Relaxed structures from a DFT study of B13C2 (R-3m)

They can include metastable forms and reference structures, such as a clean host or a free molecule. Learned potentials proposed many of the starting structures, and made any amorphous part.

A crystal (B13C2), relaxed in rev-vdW-DF2:
{"group": "R-3m", "cell": {"a": 5.648, "c": 12.095}, "sites": [["B", "3b", 0, 0, 0.5], ["B", "18h", 0.0099, 0.5049, 0.3086], ["B", "18h", 0.1055, 0.2111, 0.8866], ["C", "6c", 0, 0, 0.3807]]}
